Relaxed point defects in Mo2C (Pbcn)

Each is one defect in a periodic cell, named by the atoms that it adds and removes. Nearby atoms may have rearranged, and its site needn't be the most stable one. Unless it was free, the lattice is the bulk crystal's, which may come from another functional.

O in place of one C atom (C15Mo32O), relaxed in r2SCAN:
48
Lattice="-4.7212 6.0534 5.2114 -4.7212 6.0534 -5.2114 -4.7212 -6.0534 -5.2114" pbc="T T T"
Mo -8.274 -0.743 -7.406
Mo -8.235 2.244 -7.334
C -7.073 0.743 -6.514
C -9.457 3.764 -6.516
Mo -5.929 -3.809 -5.694
Mo -5.88 -0.745 -5.632
Mo -10.65 2.292 -5.622
Mo -5.914 2.284 -5.64
Mo -10.611 5.305 -5.643
Mo -5.89 5.311 -5.623
Mo -8.287 0.742 -4.794
Mo -8.238 3.759 -4.819
O -4.721 -3.784 -3.909
C -7.094 -0.731 -3.91
C -9.442 2.293 -3.909
C -4.721 2.286 -3.909
C -11.805 5.32 -3.918
C -7.08 5.32 -3.899
Mo -5.921 -2.209 -3.047
Mo -5.869 0.737 -3.009
Mo -10.647 3.759 -2.999
Mo -5.918 3.773 -3.025
Mo -10.592 6.779 -3.03
Mo -5.87 6.77 -2.992
Mo -8.276 -0.749 -2.18
Mo -3.563 -0.745 -2.186
Mo -8.235 2.292 -2.195
Mo -3.528 2.284 -2.177
Mo -8.274 5.305 -2.174
Mo -8.235 8.354 -2.2
C -7.086 0.75 -1.292
C -2.369 0.743 -1.303
C -9.428 3.764 -1.301
C -4.722 3.77 -1.3
C -7.078 6.803 -1.314
C -9.442 9.823 -1.305
Mo -5.928 2.3 -0.405
Mo -5.888 5.304 -0.426
Mo -8.294 0.717 0.386
Mo -3.571 0.726 0.424
Mo -8.243 3.844 0.441
Mo -3.524 3.759 0.411
Mo -8.295 6.79 0.403
Mo -8.246 9.827 0.419
C -4.721 2.284 1.303
C -7.07 5.323 1.304
Mo -5.919 3.759 2.195
Mo -5.877 6.795 2.189

One interstitial H atom (C16HMo32), relaxed in r2SCAN with the lattice free:
49
Lattice="-4.75 -6.0366 -5.2062 4.7472 6.0366 -5.2037 4.7472 -6.0366 -5.2037" pbc="T T T"
Mo 3.602 -5.287 -13.426
Mo 5.981 -3.744 -12.603
C 2.404 -5.287 -11.711
C 4.771 -2.267 -11.71
Mo 3.616 -6.762 -10.83
Mo 3.561 -3.74 -10.819
Mo 3.607 -0.721 -10.819
Mo 8.35 -0.732 -10.813
Mo 1.23 -8.294 -9.993
Mo 1.209 -5.286 -9.988
Mo 1.236 -2.275 -10.002
Mo 5.976 -2.265 -9.997
C 0.023 -9.78 -9.108
H 0.023 -6.785 -9.108
C 2.454 -6.762 -9.106
C 0.023 -3.749 -9.108
C 4.772 -3.737 -9.106
C 2.398 -0.729 -9.112
C 7.145 -0.729 -9.1
Mo -1.183 -8.294 -8.222
Mo -1.163 -5.286 -8.227
Mo 3.616 -5.279 -8.207
Mo -1.19 -2.275 -8.214
Mo 3.568 -2.265 -8.216
Mo 3.607 0.745 -8.214
Mo 1.215 -6.775 -7.392
Mo 1.229 -3.752 -7.396
Mo 5.982 -3.74 -7.393
Mo 1.194 -0.732 -7.4
Mo 5.936 -0.721 -7.393
Mo 5.977 2.286 -7.391
C -2.357 -5.287 -6.504
C 2.407 -5.285 -6.499
C 0.025 -2.274 -6.51
C 4.773 -2.267 -6.502
C 2.39 0.751 -6.51
C 4.771 3.762 -6.499
Mo -1.18 -3.751 -5.618
Mo 3.562 -3.744 -5.609
Mo 3.582 -0.738 -5.617
Mo 3.567 2.285 -5.613
Mo -3.555 -5.287 -4.789
Mo 1.19 -5.291 -4.795
Mo 1.231 -2.28 -4.797
Mo 1.181 0.758 -4.802
C 0.025 -3.751 -3.903
C 2.342 -0.726 -3.903
Mo -1.181 -2.28 -3.008
Mo 1.18 -0.725 -2.179

One interstitial Be atom (BeC24Mo48), relaxed in r2SCAN with the lattice free:
73
Lattice="4.7347 -6.0658 5.2238 4.7296 -6.0702 -5.2242 14.2019 0.0042 0.0069" pbc="T T T"
C 11.815 -6.854 -3.948
C 7.096 -6.809 -3.916
C 16.565 -6.798 -3.926
Mo 12.951 -5.252 -3.237
Mo 8.277 -8.355 -3.03
Mo 12.991 -8.401 -3.039
Mo 17.739 -8.325 -3.015
Mo 8.31 -5.337 -3.023
Mo 17.767 -5.32 -3.022
Mo 15.401 -6.858 -2.178
Mo 5.893 -6.793 -2.208
Mo 10.68 -6.816 -2.17
Mo 5.93 -3.782 -2.204
Mo 10.69 -3.817 -2.187
Mo 15.408 -3.75 -2.202
C 9.472 -8.355 -1.316
C 14.223 -8.416 -1.317
C 18.945 -8.345 -1.301
C 7.103 -5.324 -1.312
C 12.016 -5.322 -1.295
Be 13.954 -5.299 -1.289
C 16.589 -5.325 -1.294
C 4.725 -2.302 -1.315
C 9.487 -2.311 -1.314
C 14.213 -2.26 -1.294
Mo 13.004 -9.883 -0.397
Mo 8.257 -9.835 -0.422
Mo 17.723 -9.835 -0.437
Mo 12.95 -7.03 -0.384
Mo 8.32 -6.798 -0.421
Mo 17.766 -6.814 -0.401
Mo 3.528 -3.776 -0.408
Mo 8.276 -3.784 -0.421
Mo 3.56 -0.757 -0.414
Mo 8.301 -0.759 -0.428
Mo 13.041 -0.71 -0.411
Mo 12.927 -3.598 -0.318
Mo 10.637 -11.382 0.418
Mo 15.347 -11.411 0.39
Mo 20.092 -11.394 0.416
Mo 10.637 -8.365 0.419
Mo 15.412 -8.373 0.416
Mo 20.141 -8.338 0.408
Mo 5.902 -5.326 0.408
Mo 10.672 -5.319 0.386
Mo 5.928 -2.297 0.398
Mo 10.651 -2.265 0.431
Mo 15.417 -2.283 0.422
Mo 15.409 -5.277 0.478
C 9.453 -9.856 1.306
C 14.224 -9.864 1.315
C 18.957 -9.813 1.282
C 7.109 -6.803 1.293
C 11.823 -6.827 1.346
C 16.561 -6.814 1.325
C 4.739 -3.779 1.305
C 9.476 -3.802 1.291
C 14.193 -3.756 1.328
Mo 8.269 -8.353 2.19
Mo 13.009 -8.383 2.194
Mo 17.75 -8.324 2.192
Mo 8.308 -5.329 2.19
Mo 13.048 -5.344 2.218
Mo 17.785 -5.327 2.211
Mo 5.909 -6.799 3.015
Mo 10.62 -6.815 3.023
Mo 15.363 -6.803 3.035
Mo 5.947 -3.779 3.016
Mo 10.676 -3.786 3.004
Mo 15.407 -3.759 3.04
C 7.103 -5.329 3.912
C 11.831 -5.332 3.911
C 16.563 -5.309 3.916

One interstitial O atom (C24Mo48O), relaxed in r2SCAN with the lattice free:
73
Lattice="4.7877 -6.0246 5.1992 4.78 -6.0244 -5.192 14.3495 -0.0017 0.0106" pbc="T T T"
C 7.191 -6.777 -3.892
C 11.948 -6.756 -3.877
C 16.771 -6.816 -3.918
Mo 8.377 -8.313 -3.004
Mo 13.117 -8.292 -2.988
Mo 17.948 -8.313 -3.011
Mo 8.376 -5.306 -3.008
Mo 13.207 -5.307 -3.003
Mo 17.979 -5.307 -3.011
Mo 5.977 -6.784 -2.186
Mo 15.547 -6.794 -2.203
Mo 10.73 -6.717 -2.185
Mo 6.001 -3.756 -2.196
Mo 15.636 -3.793 -2.186
Mo 10.712 -3.74 -2.21
C 9.586 -8.299 -1.304
C 14.35 -8.291 -1.295
C 19.153 -8.328 -1.289
C 7.168 -5.297 -1.3
C 11.964 -5.251 -1.3
C 16.779 -5.329 -1.29
C 4.797 -2.277 -1.302
C 9.45 -2.257 -1.318
O 11.975 -2.336 -1.296
C 14.492 -2.279 -1.283
Mo 8.377 -9.807 -0.418
Mo 13.142 -9.773 -0.415
Mo 17.932 -9.77 -0.375
Mo 8.405 -6.766 -0.421
Mo 17.985 -6.806 -0.382
Mo 13.181 -6.725 -0.413
Mo 3.598 -3.78 -0.416
Mo 8.298 -3.751 -0.407
Mo 13.226 -3.757 -0.385
Mo 3.621 -0.737 -0.419
Mo 8.34 -0.724 -0.405
Mo 13.358 -0.667 -0.342
Mo 10.754 -11.321 0.409
Mo 15.526 -11.308 0.428
Mo 20.37 -11.33 0.416
Mo 10.78 -8.297 0.406
Mo 15.568 -8.305 0.423
Mo 20.389 -8.317 0.401
Mo 5.961 -5.312 0.412
Mo 10.717 -5.295 0.401
Mo 15.584 -5.307 0.428
Mo 5.994 -2.269 0.41
Mo 10.706 -2.294 0.422
Mo 15.653 -2.313 0.436
C 9.581 -9.785 1.294
C 14.336 -9.786 1.3
C 19.189 -9.804 1.3
C 7.212 -6.774 1.284
C 11.944 -6.753 1.282
C 16.76 -6.825 1.336
C 4.794 -3.773 1.3
C 14.389 -3.779 1.306
C 9.545 -3.746 1.301
Mo 8.377 -8.312 2.191
Mo 13.072 -8.312 2.155
Mo 18.034 -8.331 2.178
Mo 8.406 -5.293 2.184
Mo 13.186 -5.288 2.178
Mo 17.955 -5.311 2.196
Mo 15.379 -6.675 2.941
Mo 6.031 -6.763 2.994
Mo 10.749 -6.748 3.013
Mo 6.006 -3.758 3
Mo 15.596 -3.786 3.017
Mo 10.79 -3.729 2.991
C 16.77 -5.365 3.901
C 7.2 -5.278 3.893
C 11.955 -5.263 3.896

One interstitial B atom (BC24Mo48), relaxed in r2SCAN with the lattice free:
73
Lattice="4.758 -6.0482 5.2139 4.755 -6.0478 -5.2107 14.2697 0.0001 0.004" pbc="T T T"
C 7.116 -6.791 -3.912
C 11.864 -6.8 -3.926
C 16.64 -6.79 -3.921
Mo 13.01 -5.26 -3.056
Mo 8.289 -8.337 -3.021
Mo 13.034 -8.343 -3.019
Mo 17.817 -8.334 -3.021
Mo 8.317 -5.308 -3.028
Mo 17.865 -5.313 -3.037
Mo 5.914 -6.786 -2.199
Mo 10.639 -6.811 -2.222
Mo 15.497 -6.842 -2.151
Mo 5.954 -3.758 -2.201
Mo 15.482 -3.766 -2.201
Mo 10.684 -3.747 -2.196
C 9.492 -8.339 -1.303
C 14.253 -8.349 -1.301
C 19.017 -8.339 -1.304
C 7.12 -5.309 -1.307
C 11.75 -5.312 -1.31
B 14.254 -5.303 -1.303
C 16.757 -5.314 -1.294
C 4.745 -2.28 -1.31
C 9.485 -2.277 -1.305
C 14.264 -2.282 -1.299
Mo 13.011 -6.839 -0.451
Mo 8.293 -9.812 -0.418
Mo 13.037 -9.814 -0.4
Mo 17.808 -9.822 -0.415
Mo 8.328 -6.785 -0.412
Mo 17.867 -6.812 -0.387
Mo 8.281 -3.763 -0.419
Mo 13.035 -3.761 -0.405
Mo 3.548 -3.745 -0.404
Mo 3.568 -0.74 -0.416
Mo 8.326 -0.737 -0.406
Mo 13.081 -0.746 -0.418
Mo 10.672 -11.356 0.412
Mo 15.413 -11.353 0.4
Mo 20.183 -11.367 0.401
Mo 10.694 -8.336 0.417
Mo 15.471 -8.348 0.414
Mo 20.221 -8.333 0.411
Mo 5.922 -5.31 0.414
Mo 10.641 -5.309 0.432
Mo 5.95 -2.294 0.4
Mo 10.68 -2.261 0.428
Mo 15.465 -2.278 0.416
Mo 15.499 -5.264 0.454
C 9.499 -9.816 1.3
C 14.25 -9.816 1.3
C 19.021 -9.813 1.299
C 7.122 -6.79 1.298
C 11.867 -6.788 1.317
C 16.644 -6.804 1.322
C 4.748 -3.766 1.304
C 9.485 -3.765 1.304
C 14.255 -3.77 1.309
Mo 8.304 -8.322 2.185
Mo 13.041 -8.33 2.183
Mo 17.819 -8.323 2.201
Mo 8.316 -5.302 2.19
Mo 13.084 -5.318 2.203
Mo 17.861 -5.313 2.214
Mo 5.924 -6.794 3.017
Mo 10.668 -6.786 3.025
Mo 15.422 -6.785 3.01
Mo 5.95 -3.773 3.017
Mo 10.707 -3.765 3.002
Mo 15.463 -3.77 3.031
C 7.121 -5.31 3.91
C 11.877 -5.306 3.907
C 16.635 -5.311 3.91

One interstitial F atom (C24FMo48), relaxed in r2SCAN with the lattice free:
73
Lattice="4.7548 -6.0664 5.2045 4.7501 -6.0809 -5.2167 14.2668 0.0077 0.0065" pbc="T T T"
F 14.173 -6.016 -5.11
C 7.13 -6.821 -3.914
C 11.914 -6.821 -3.914
C 16.577 -6.805 -3.902
Mo 8.277 -8.38 -3.012
Mo 13.03 -8.378 -3.036
Mo 17.821 -8.326 -3.027
Mo 8.338 -5.344 -3.031
Mo 13.101 -5.33 -2.971
Mo 17.883 -5.316 -2.985
Mo 5.928 -6.807 -2.194
Mo 10.675 -6.813 -2.211
Mo 15.45 -6.8 -2.176
Mo 5.967 -3.751 -2.187
Mo 10.72 -3.825 -2.232
Mo 15.449 -3.727 -2.124
C 14.268 -8.362 -1.327
C 9.521 -8.337 -1.327
C 19.021 -8.331 -1.308
C 7.126 -5.325 -1.317
C 11.909 -5.337 -1.307
C 16.631 -5.296 -1.295
C 4.714 -2.289 -1.316
C 9.611 -2.32 -1.332
C 14.242 -2.239 -1.267
Mo 7.999 -1.144 -0.645
Mo 8.367 -9.871 -0.448
Mo 13.063 -9.862 -0.435
Mo 17.727 -9.72 -0.393
Mo 8.329 -6.827 -0.417
Mo 13.096 -6.839 -0.423
Mo 17.822 -6.807 -0.41
Mo 3.541 -3.777 -0.416
Mo 8.346 -3.83 -0.439
Mo 13.03 -3.755 -0.396
Mo 3.566 -0.738 -0.418
Mo 13.04 -0.719 -0.391
Mo 10.682 -11.391 0.409
Mo 15.473 -11.402 0.391
Mo 10.71 -8.354 0.404
Mo 15.487 -8.367 0.388
Mo 20.175 -8.285 0.436
Mo 5.92 -5.302 0.406
Mo 10.695 -5.316 0.403
Mo 15.419 -5.28 0.417
Mo 10.794 -2.404 0.392
Mo 5.881 -2.271 0.431
Mo 15.452 -2.261 0.436
Mo 20.526 -10.97 0.645
C 14.276 -9.88 1.266
C 9.535 -9.841 1.305
C 18.914 -9.785 1.34
C 7.126 -6.802 1.309
C 11.888 -6.825 1.292
C 16.612 -6.784 1.297
C 4.724 -3.797 1.319
C 9.496 -3.79 1.305
C 14.242 -3.762 1.323
Mo 13.072 -8.389 2.128
Mo 8.284 -8.38 2.177
Mo 17.799 -8.294 2.235
Mo 8.321 -5.322 2.185
Mo 13.073 -5.33 2.186
Mo 17.833 -5.312 2.215
Mo 15.412 -6.796 2.948
Mo 5.912 -6.785 3.023
Mo 10.634 -6.808 2.98
Mo 5.968 -3.755 3.002
Mo 10.691 -3.797 3.023
Mo 15.476 -3.747 3.035
C 7.121 -5.309 3.905
C 11.926 -5.316 3.9
C 16.576 -5.313 3.917
